Relaxed structures from a DFT study of these cases:
- MoCl5 adsorbed on a full inhibitor layer of (dimethylamino)trimethylsilane (bound by SiMe3(NMe2) → SiC5H14N* + ½ H2; 2.0 per nm²), less one molecule per cell, on bare Mo(110)
- the reaction MoCl5 → MoCl4* + Cl* at a full inhibitor layer of (dimethylamino)trimethylsilane (bound by SiMe3(NMe2) → SiC5H14N* + ½ H2; 2.0 per nm²), less one molecule per cell, on bare Mo(110)
- the reaction MoCl5 → MoCl4* + Cl* at a full inhibitor layer of (dimethylamino)trimethylsilane (bound by SiMe3(NMe2) → SiC5H14N* + ½ H2; 2.0 per nm²) on bare Mo(110)
- MoCl5 adsorbed on a full inhibitor layer of (dimethylamino)trimethylsilane (bound by SiMe3(NMe2) → SiC5H14N* + ½ H2; 2.0 per nm²) on bare Mo(110)

They can include metastable forms and reference structures, such as a clean host or a free molecule. Learned potentials proposed many of the starting structures, and made any amorphous part.

A slab (C15H42Mo88N3Si3), relaxed in r2SCAN+rVV10 with the first 44 atoms held:
151
Lattice="12.9631 0 0 -6.1003 11.8623 0 0 0 25" pbc="T T F"
Mo 6.482 0 6
Mo 9.15 0.539 6
Mo 11.819 1.078 6
Mo 1.525 1.618 6
Mo 4.194 2.157 6
Mo 6.863 2.696 6
Mo 9.532 3.235 6
Mo -0.762 3.774 6
Mo 1.906 4.314 6
Mo 4.575 4.853 6
Mo 7.244 5.392 6
Mo -3.05 5.931 6
Mo -0.381 6.47 6
Mo 2.288 7.01 6
Mo 4.957 7.549 6
Mo 7.625 8.088 6
Mo -2.669 8.627 6
Mo 0 9.166 6
Mo 2.669 9.706 6
Mo 5.338 10.245 6
Mo -4.957 10.784 6
Mo -2.288 11.323 6
Mo 0 0 8.223
Mo 2.669 0.539 8.223
Mo 5.338 1.078 8.223
Mo 8.007 1.618 8.223
Mo 10.676 2.157 8.223
Mo 0.381 2.696 8.223
Mo 3.05 3.235 8.223
Mo 5.719 3.774 8.223
Mo 8.388 4.314 8.223
Mo -1.906 4.853 8.223
Mo 0.763 5.392 8.223
Mo 3.431 5.931 8.223
Mo 6.1 6.47 8.223
Mo 8.769 7.01 8.223
Mo -1.525 7.549 8.223
Mo 1.144 8.088 8.223
Mo 3.813 8.627 8.223
Mo 6.482 9.166 8.223
Mo -3.813 9.706 8.223
Mo -1.144 10.245 8.223
Mo 1.525 10.784 8.223
Mo 4.194 11.323 8.223
Mo 6.482 0.008 10.45
Mo -0.747 3.78 10.407
Mo 7.603 8.098 10.443
Mo -0.012 9.174 10.444
Mo 9.148 0.528 10.455
Mo 11.822 1.076 10.458
Mo 1.527 1.615 10.465
Mo 4.179 2.139 10.491
Mo 6.879 2.709 10.474
Mo 9.535 3.237 10.472
Mo 1.909 4.321 10.462
Mo 4.58 4.856 10.454
Mo 7.248 5.397 10.477
Mo 9.893 5.925 10.467
Mo -0.387 6.465 10.457
Mo 2.297 7.03 10.465
Mo 4.959 7.537 10.453
Mo -2.689 8.614 10.461
Mo 2.675 9.708 10.466
Mo 5.336 10.219 10.456
Mo -4.936 10.809 10.49
Mo -2.284 11.329 10.463
Mo 10.686 2.2 12.548
Mo -1.154 10.241 12.543
Mo 5.351 1.094 12.584
Mo 8.044 1.597 12.605
Mo 0.41 2.719 12.588
Mo 3.09 3.292 12.595
Mo 5.729 3.782 12.595
Mo -1.902 4.858 12.567
Mo 0.789 5.403 12.587
Mo 3.44 5.938 12.597
Mo 6.13 6.446 12.591
Mo 8.815 6.951 12.633
Mo -1.506 7.604 12.621
Mo 1.127 8.095 12.583
Mo 6.494 9.142 12.575
Mo -3.826 9.691 12.581
Mo 1.517 10.738 12.621
Mo 4.187 11.375 12.598
Mo 6.814 11.84 12.62
Mo 3.795 8.617 12.728
Mo 2.663 0.534 12.841
Mo 8.35 4.226 12.799
C -2.603 6.413 14.321
C 0.763 1.243 14.37
H 0.201 2.228 14.549
H -1.906 5.5 14.479
C 2.585 11.463 14.461
H 3.69 11.735 14.575
H -0.028 0.492 14.685
H -1.945 7.212 14.763
H 8.211 0.485 14.933
H 5.437 0.094 15.084
H 5.911 8.729 15.1
H -2.193 10.106 15.147
N 3.344 0.282 15.228
N 8.597 4.269 15.237
H 0.604 8.417 15.237
N 3.801 8.846 15.15
H 4.849 1.763 15.264
H 9.27 2.268 15.314
H 3.24 3.479 15.315
H 5.285 10.362 15.327
H 10.565 3.462 15.356
H 6.905 6.905 15.419
H 2.642 7.088 15.433
H -3.922 10.384 15.387
H 6.518 4.624 15.499
H 4.39 6.843 15.466
C 4.693 0.731 15.591
H 7.011 2.934 15.603
C 5.13 9.317 15.598
Si 1.998 1.326 15.748
C 9.556 3.244 15.714
Si 9.18 5.926 15.679
Si 2.521 10.029 15.663
C -2.924 10.746 15.657
C 3.584 7.518 15.773
C 7.296 3.955 15.871
C 0.922 9.125 16.009
C 2.616 3.047 16.106
C 7.734 7.013 16.119
H 8.043 8.061 16.082
H 0.116 9.858 16.109
H 1.763 3.72 16.234
H 4.87 0.666 16.676
H 5.25 9.193 16.683
H -2.788 10.644 16.744
H 9.562 3.191 16.81
H 3.586 7.591 16.871
H 3.197 3.054 17.035
H 7.36 4.031 16.968
H 1.01 8.589 16.96
H -1.836 5.264 17.131
H 7.385 6.789 17.133
H -5.324 11.537 17.183
C 1.24 0.653 17.327
C -2.773 5.81 17.263
H 3.905 11.35 17.305
C 3.021 10.711 17.351
H -2.518 6.827 17.578
H 0.458 1.342 17.661
H 2.196 11.32 17.732
H 1.968 0.568 18.139
H 9.636 5.347 18.084
H 3.207 9.925 18.089

A slab (C15Cl5H42Mo89N3Si3), relaxed in r2SCAN+rVV10 with the first 44 atoms held:
157
Lattice="12.9631 0 0 -6.1003 11.8623 0 0 0 25" pbc="T T F"
Mo 6.482 0 6
Mo 9.15 0.539 6
Mo 11.819 1.078 6
Mo 1.525 1.618 6
Mo 4.194 2.157 6
Mo 6.863 2.696 6
Mo 9.532 3.235 6
Mo -0.762 3.774 6
Mo 1.906 4.314 6
Mo 4.575 4.853 6
Mo 7.244 5.392 6
Mo -3.05 5.931 6
Mo -0.381 6.47 6
Mo 2.288 7.01 6
Mo 4.957 7.549 6
Mo 7.625 8.088 6
Mo -2.669 8.627 6
Mo 0 9.166 6
Mo 2.669 9.706 6
Mo 5.338 10.245 6
Mo -4.957 10.784 6
Mo -2.288 11.323 6
Mo 0 0 8.223
Mo 2.669 0.539 8.223
Mo 5.338 1.078 8.223
Mo 8.007 1.618 8.223
Mo 10.676 2.157 8.223
Mo 0.381 2.696 8.223
Mo 3.05 3.235 8.223
Mo 5.719 3.774 8.223
Mo 8.388 4.314 8.223
Mo -1.906 4.853 8.223
Mo 0.763 5.392 8.223
Mo 3.431 5.931 8.223
Mo 6.1 6.47 8.223
Mo 8.769 7.01 8.223
Mo -1.525 7.549 8.223
Mo 1.144 8.088 8.223
Mo 3.813 8.627 8.223
Mo 6.482 9.166 8.223
Mo -3.813 9.706 8.223
Mo -1.144 10.245 8.223
Mo 1.525 10.784 8.223
Mo 4.194 11.323 8.223
Mo 11.824 1.076 10.444
Mo 1.517 1.641 10.435
Mo 4.208 2.145 10.442
Mo 7.233 5.413 10.447
Mo -0.366 6.463 10.416
Mo 7.626 8.105 10.449
Mo -2.662 8.611 10.424
Mo -4.99 10.811 10.417
Mo -2.3 11.313 10.444
Mo 6.484 0.008 10.452
Mo 9.143 0.539 10.478
Mo 6.865 2.705 10.484
Mo 9.518 3.224 10.468
Mo -0.771 3.771 10.469
Mo 1.907 4.307 10.457
Mo 4.582 4.843 10.46
Mo -3.047 5.932 10.479
Mo 2.321 7.022 10.491
Mo 4.961 7.555 10.469
Mo 0.012 9.144 10.457
Mo 2.668 9.699 10.483
Mo 5.303 10.218 10.494
Mo -3.859 9.731 12.549
Mo 0.043 0.039 12.562
Mo 2.676 0.558 12.569
Mo 5.354 1.065 12.575
Mo 10.631 2.166 12.604
Mo 3.027 3.264 12.587
Mo 5.728 3.778 12.607
Mo 8.45 4.277 12.632
Mo -1.881 4.881 12.602
Mo 0.767 5.321 12.585
Mo 3.463 5.976 12.58
Mo 6.148 6.479 12.557
Mo 1.092 8.064 12.62
Mo 6.45 9.148 12.64
Mo -1.157 10.196 12.621
Mo 1.548 10.735 12.61
Mo 4.2 11.393 12.616
Mo 7.883 1.601 12.739
Mo 0.404 2.683 12.67
Mo 8.81 6.995 12.705
Mo -1.508 7.509 12.652
Mo 3.89 8.644 12.891
C 9.919 3.728 14.347
C 1.465 3.733 14.393
C 3.134 10.376 14.386
H 10.707 2.887 14.462
H 2.606 3.647 14.533
H 1.278 4.841 14.577
H 2.046 10.639 14.593
H 3.685 11.342 14.632
Cl -1.938 11.758 14.577
Mo -2.686 9.085 14.66
Cl 7.765 10.01 14.684
H 6.323 3.878 14.798
H 10.507 4.592 14.759
H 5.384 2.333 14.907
H 3.483 5.754 14.901
Cl -0.454 7.854 14.89
H 5.725 6.421 15.055
N 7.488 2.137 15.203
Cl 9.104 7.016 15.162
N 4.092 7.751 15.229
C 6.227 2.9 15.315
H 2.149 6.902 15.278
H -0.632 1.368 15.415
C 3.18 6.64 15.502
H 6.183 8.087 15.47
H 6.522 0.296 15.598
C 5.438 7.314 15.636
H 0.945 0.661 15.678
Si 8.871 3.155 15.794
Si 3.577 9.341 15.877
H 8.231 0.342 16.047
C 7.31 0.916 16.024
C 0.236 1.388 16.078
Si 1.005 3.077 16.149
H 5.756 10.531 16.194
H 10.321 1.192 16.342
H -1.022 4.503 16.267
H 5.984 3.137 16.36
H 7.526 5.192 16.436
H 3.256 6.312 16.546
H 1.219 8.786 16.565
H 5.45 7.026 16.698
C 4.962 10.14 16.829
H 2.654 0.842 16.89
C 9.926 2.057 16.876
C -0.116 4.393 16.867
C 8.21 4.492 16.914
H 0.358 5.378 16.87
C 2.138 9.127 17.04
Cl -2.587 9.635 17.009
H -0.065 1.053 17.075
H 7.028 1.168 17.056
H 4.145 1.763 17.069
H 10.782 2.633 17.233
N 2.368 2.915 17.202
H 9.042 5.075 17.316
C 3.104 1.682 17.412
H 4.545 10.98 17.392
H 1.922 10.09 17.51
H 3.949 4.283 17.578
H 5.412 9.456 17.552
H 9.376 1.704 17.751
H 7.695 4.023 17.759
H 2.387 8.428 17.845
C 2.946 4.009 17.946
H -0.407 4.158 17.894
H 2.314 4.895 17.901
H 3.133 1.428 18.481
H 3.058 3.737 19.005

A slab (C10Cl5H28Mo89N2Si2), relaxed in r2SCAN+rVV10 with the first 44 atoms held:
136
Lattice="12.9631 0 0 -6.1003 11.8623 0 0 0 25" pbc="T T F"
Mo 6.482 0 6
Mo 9.15 0.539 6
Mo 11.819 1.078 6
Mo 1.525 1.618 6
Mo 4.194 2.157 6
Mo 6.863 2.696 6
Mo 9.532 3.235 6
Mo -0.762 3.774 6
Mo 1.906 4.314 6
Mo 4.575 4.853 6
Mo 7.244 5.392 6
Mo -3.05 5.931 6
Mo -0.381 6.47 6
Mo 2.288 7.01 6
Mo 4.957 7.549 6
Mo 7.625 8.088 6
Mo -2.669 8.627 6
Mo 0 9.166 6
Mo 2.669 9.706 6
Mo 5.338 10.245 6
Mo -4.957 10.784 6
Mo -2.288 11.323 6
Mo 0 0 8.223
Mo 2.669 0.539 8.223
Mo 5.338 1.078 8.223
Mo 8.007 1.618 8.223
Mo 10.676 2.157 8.223
Mo 0.381 2.696 8.223
Mo 3.05 3.235 8.223
Mo 5.719 3.774 8.223
Mo 8.388 4.314 8.223
Mo -1.906 4.853 8.223
Mo 0.763 5.392 8.223
Mo 3.431 5.931 8.223
Mo 6.1 6.47 8.223
Mo 8.769 7.01 8.223
Mo -1.525 7.549 8.223
Mo 1.144 8.088 8.223
Mo 3.813 8.627 8.223
Mo 6.482 9.166 8.223
Mo -3.813 9.706 8.223
Mo -1.144 10.245 8.223
Mo 1.525 10.784 8.223
Mo 4.194 11.323 8.223
Mo 6.459 0.035 10.423
Mo 9.137 0.557 10.446
Mo -0.77 3.756 10.411
Mo 4.978 7.523 10.438
Mo 7.623 8.089 10.403
Mo 5.332 10.238 10.449
Mo -2.291 11.324 10.428
Mo 11.825 1.09 10.457
Mo 1.526 1.626 10.457
Mo 4.181 2.144 10.474
Mo 6.879 2.723 10.47
Mo 9.531 3.23 10.467
Mo 1.898 4.313 10.485
Mo 4.58 4.835 10.46
Mo 7.254 5.391 10.471
Mo 9.897 5.919 10.46
Mo -0.375 6.494 10.507
Mo 2.312 7.016 10.493
Mo -2.665 8.615 10.482
Mo 0.012 9.177 10.483
Mo 2.67 9.686 10.452
Mo -4.94 10.795 10.454
Mo 5.307 1.071 12.533
Mo 0.044 0.084 12.554
Mo 8.055 1.645 12.646
Mo 10.7 2.164 12.583
Mo 3.02 3.27 12.611
Mo 5.692 3.774 12.597
Mo -1.92 4.841 12.595
Mo 0.681 5.351 12.569
Mo 6.088 6.464 12.556
Mo 8.819 6.953 12.602
Mo 6.528 9.175 12.559
Mo -3.845 9.7 12.559
Mo -1.116 10.212 12.564
Mo 1.518 10.873 12.56
Mo 4.249 11.303 12.627
Mo 2.668 0.484 12.697
Mo 0.422 2.673 12.7
Mo 3.433 5.975 12.66
Mo -1.59 7.534 12.675
Mo 3.869 8.611 12.654
Mo 8.323 4.236 12.769
Mo 1.274 8.171 12.897
C -2.797 6.343 14.382
Mo 2.616 9.773 14.535
C 1.616 3.035 14.601
H -2.242 5.358 14.572
Cl 1.78 6.311 14.582
Cl -0.563 8.847 14.633
H 2.701 3.363 14.688
Cl 5.095 9.756 14.669
Cl 7.554 0.293 14.82
H -2.175 7.035 14.971
N 2.694 0.335 15.09
H 12.368 0.355 15.133
H 1.11 3.879 15.085
H 6.421 6.89 15.089
H -3.059 10.111 15.131
H -1.336 11.761 15.097
N 8.297 4.261 15.164
H 6.19 4.555 15.205
H 4.373 1.623 15.275
H -4.773 10.582 15.25
H 9.05 2.296 15.44
H 6.728 2.878 15.457
H 10.279 3.555 15.514
C 4.072 0.611 15.56
Si 8.758 5.961 15.58
C -3.76 10.841 15.561
Si 1.543 1.584 15.741
C 6.949 3.923 15.679
C 9.253 3.307 15.791
C 7.234 7.022 15.812
H 7.517 8.076 15.769
C -0.15 0.846 16.003
H -0.831 1.664 16.262
H 4.154 0.505 16.648
H -3.685 10.765 16.656
H 12.816 0.138 16.836
H 6.892 4.064 16.768
H 6.823 6.824 16.809
Cl 2.247 9.212 16.795
H 9.157 3.329 16.883
H -2.448 5.467 17.315
C 9.554 5.984 17.281
H 3.076 2.627 17.433
C 2.13 2.083 17.453
H -3.227 7.028 17.556
H 1.382 2.751 17.891
H 2.24 1.232 18.131
H 8.905 5.559 18.051

A slab (C10Cl5H28Mo89N2Si2), relaxed in r2SCAN+rVV10 with the first 44 atoms held:
136
Lattice="12.9631 0 0 -6.1003 11.8623 0 0 0 25" pbc="T T F"
Mo 6.482 0 6
Mo 9.15 0.539 6
Mo 11.819 1.078 6
Mo 1.525 1.618 6
Mo 4.194 2.157 6
Mo 6.863 2.696 6
Mo 9.532 3.235 6
Mo -0.762 3.774 6
Mo 1.906 4.314 6
Mo 4.575 4.853 6
Mo 7.244 5.392 6
Mo -3.05 5.931 6
Mo -0.381 6.47 6
Mo 2.288 7.01 6
Mo 4.957 7.549 6
Mo 7.625 8.088 6
Mo -2.669 8.627 6
Mo 0 9.166 6
Mo 2.669 9.706 6
Mo 5.338 10.245 6
Mo -4.957 10.784 6
Mo -2.288 11.323 6
Mo 0 0 8.223
Mo 2.669 0.539 8.223
Mo 5.338 1.078 8.223
Mo 8.007 1.618 8.223
Mo 10.676 2.157 8.223
Mo 0.381 2.696 8.223
Mo 3.05 3.235 8.223
Mo 5.719 3.774 8.223
Mo 8.388 4.314 8.223
Mo -1.906 4.853 8.223
Mo 0.763 5.392 8.223
Mo 3.431 5.931 8.223
Mo 6.1 6.47 8.223
Mo 8.769 7.01 8.223
Mo -1.525 7.549 8.223
Mo 1.144 8.088 8.223
Mo 3.813 8.627 8.223
Mo 6.482 9.166 8.223
Mo -3.813 9.706 8.223
Mo -1.144 10.245 8.223
Mo 1.525 10.784 8.223
Mo 4.194 11.323 8.223
Mo 9.134 0.544 10.445
Mo -0.76 3.777 10.41
Mo 4.585 4.827 10.428
Mo 2.278 7.013 10.444
Mo 7.615 8.094 10.407
Mo -2.68 8.61 10.445
Mo -0.012 9.192 10.441
Mo 6.486 0.018 10.454
Mo 11.808 1.079 10.457
Mo 1.532 1.624 10.456
Mo 4.161 2.128 10.513
Mo 6.874 2.709 10.478
Mo 9.533 3.236 10.466
Mo 1.919 4.312 10.494
Mo 7.253 5.404 10.466
Mo 9.892 5.916 10.459
Mo -0.377 6.478 10.466
Mo 4.957 7.541 10.462
Mo 2.666 9.719 10.485
Mo 5.334 10.251 10.459
Mo -4.936 10.799 10.479
Mo -2.285 11.327 10.466
Mo 5.764 3.785 12.546
Mo -1.946 4.852 12.549
Mo -1.172 10.239 12.504
Mo 5.392 1.08 12.618
Mo 8.05 1.581 12.574
Mo 10.693 2.132 12.591
Mo 0.349 2.673 12.562
Mo 3.491 5.93 12.627
Mo 6.189 6.487 12.572
Mo 8.81 6.964 12.602
Mo -1.542 7.606 12.596
Mo 1.091 8.099 12.648
Mo 6.512 9.172 12.6
Mo -3.847 9.697 12.564
Mo 4.225 11.32 12.636
Mo -6.065 11.852 12.576
Mo 3.034 3.235 12.698
Mo 0.718 5.438 12.671
Mo 3.779 8.547 12.67
Mo 1.566 10.773 12.658
Mo 8.35 4.228 12.793
Mo 2.698 0.552 12.872
C -2.674 6.431 14.299
C 1.683 2.175 14.4
H -2.057 5.481 14.487
Cl 4.939 9.807 14.518
H 0.591 2.457 14.578
Mo 2.574 6.997 14.683
H 5.441 0.285 14.831
H 2.213 3.07 14.785
Cl 3.853 4.692 14.808
H -1.996 7.189 14.77
Cl 1.369 9.262 14.881
N 3.36 0.057 15.188
N 8.526 4.294 15.185
Cl 0.625 5.588 15.187
H 6.679 6.956 15.209
H -1.77 10.038 15.191
H 4.568 1.802 15.261
H -3.534 9.963 15.345
H 9.221 2.305 15.372
H 10.507 3.516 15.365
H 6.444 4.636 15.44
H 7.283 10.928 15.392
C 4.639 0.732 15.462
H 6.946 2.94 15.529
Si 9.009 5.996 15.61
C -2.644 10.525 15.642
C 9.496 3.305 15.722
Si 1.957 0.982 15.802
C 7.219 3.964 15.801
C 7.502 7.053 15.922
H 7.79 8.108 15.904
H 12.563 0.412 16.174
C -5.566 11.706 16.15
H 4.96 0.587 16.502
Cl 3.821 7.504 16.615
H -2.533 10.47 16.735
H 9.49 3.313 16.819
H 7.272 4.036 16.897
H 7.1 6.831 16.916
H -5.453 11.217 17.123
H 3.194 2.639 17.212
H -2.077 5.46 17.189
C -3.04 5.972 17.247
C 2.411 1.895 17.366
H -2.84 7.006 17.543
H 1.529 2.428 17.732
H 9.333 5.518 18.048
H 2.732 1.212 18.158
